Relaxed crystal structures

Na2SrCdBi2 (Pmc21), relaxed in r2SCAN:
{"group": "Pmc2_1", "cell": {"a": 4.869, "b": 9.337, "c": 8.251}, "sites": [["Cd", "2a", 0, 0.8131, 0.15], ["Bi", "2a", 0, 0.1262, 0.2761], ["Bi", "2b", 0.5, 0.6517, 0.2478], ["Sr", "2b", 0.5, 0.0574, 0.9901], ["Na", "2b", 0.5, 0.6693, 0.864], ["Na", "2a", 0, 0.4218, 0.0369]]}

Na2SrHgSb2 (Pmc21), relaxed in r2SCAN:
{"group": "Pmc2_1", "cell": {"a": 4.766, "b": 9.133, "c": 8.132}, "sites": [["Hg", "2a", 0, 0.8113, 0.153], ["Sb", "2a", 0, 0.1278, 0.2775], ["Sb", "2b", 0.5, 0.6534, 0.2507], ["Sr", "2b", 0.5, 0.0547, 0.9941], ["Na", "2b", 0.5, 0.6685, 0.8679], ["Na", "2a", 0, 0.4228, 0.0416]]}

Na2SrHgAs2 (Pmc21), relaxed in r2SCAN:
{"group": "Pmc2_1", "cell": {"a": 4.499, "b": 8.705, "c": 7.676}, "sites": [["Hg", "2a", 0, 0.802, 0.155], ["As", "2a", 0, 0.1242, 0.2839], ["As", "2b", 0.5, 0.6492, 0.2579], ["Sr", "2b", 0.5, 0.0611, 0.9955], ["Na", "2b", 0.5, 0.6697, 0.8748], ["Na", "2a", 0, 0.4201, 0.047]]}

Na2YbHgAs2 (Pmc21), relaxed in r2SCAN:
{"group": "Pmc2_1", "cell": {"a": 4.334, "b": 8.733, "c": 7.348}, "sites": [["Hg", "2a", 0, 0.8047, 0.155], ["As", "2a", 0, 0.1137, 0.2752], ["As", "2b", 0.5, 0.6522, 0.2817], ["Yb", "2b", 0.5, 0.0606, 0.9876], ["Na", "2b", 0.5, 0.6727, 0.878], ["Na", "2a", 0, 0.4203, 0.0581]]}

Na2SrZnSb2 (Pmc21), relaxed in r2SCAN:
{"group": "Pmc2_1", "cell": {"a": 4.692, "b": 8.886, "c": 8.049}, "sites": [["Zn", "2a", 0, 0.8206, 0.15], ["Sb", "2a", 0, 0.1255, 0.2821], ["Sb", "2b", 0.5, 0.671, 0.2295], ["Sr", "2b", 0.5, 0.0504, 0.9986], ["Na", "2b", 0.5, 0.6585, 0.8495], ["Na", "2a", 0, 0.4218, 0.0245]]}

Na2SrZnSb2 (P21/m), relaxed in r2SCAN:
{"group": "P2_1/m", "cell": {"a": 8.291, "b": 4.716, "c": 8.644, "beta": 86.97}, "sites": [["Zn", "2e", 0.1755, 0.25, 0.0774], ["Sb", "2e", 0.791, 0.25, 0.0873], ["Sb", "2e", 0.2572, 0.25, 0.3741], ["Na", "2e", 0.6338, 0.25, 0.4256], ["Sr", "2e", 0.0094, 0.25, 0.7093], ["Na", "2e", 0.5353, 0.25, 0.8282]]}

Na2SrZnSb2 (Pmn21), relaxed in r2SCAN:
{"group": "Pmn2_1", "cell": {"a": 4.66, "b": 7.942, "c": 9.373}, "sites": [["Zn", "2a", 0, 0.8386, 0.075], ["Sb", "2a", 0, 0.0186, 0.4935], ["Sb", "2a", 0, 0.5233, 0.1694], ["Na", "2a", 0, 0.4089, 0.4764], ["Sr", "2a", 0, 0.2445, 0.8546], ["Na", "2a", 0, 0.7476, 0.7332]]}

Na2SrCdSb2 (Pmn21), relaxed in r2SCAN:
{"group": "Pmn2_1", "cell": {"a": 4.828, "b": 8.117, "c": 9.022}, "sites": [["Cd", "2a", 0, 0.8818, 0.075], ["Sb", "2a", 0, 0.0024, 0.4194], ["Sb", "2a", 0, 0.5279, 0.137], ["Na", "2a", 0, 0.3856, 0.447], ["Sr", "2a", 0, 0.2772, 0.8398], ["Na", "2a", 0, 0.7552, 0.699]]}
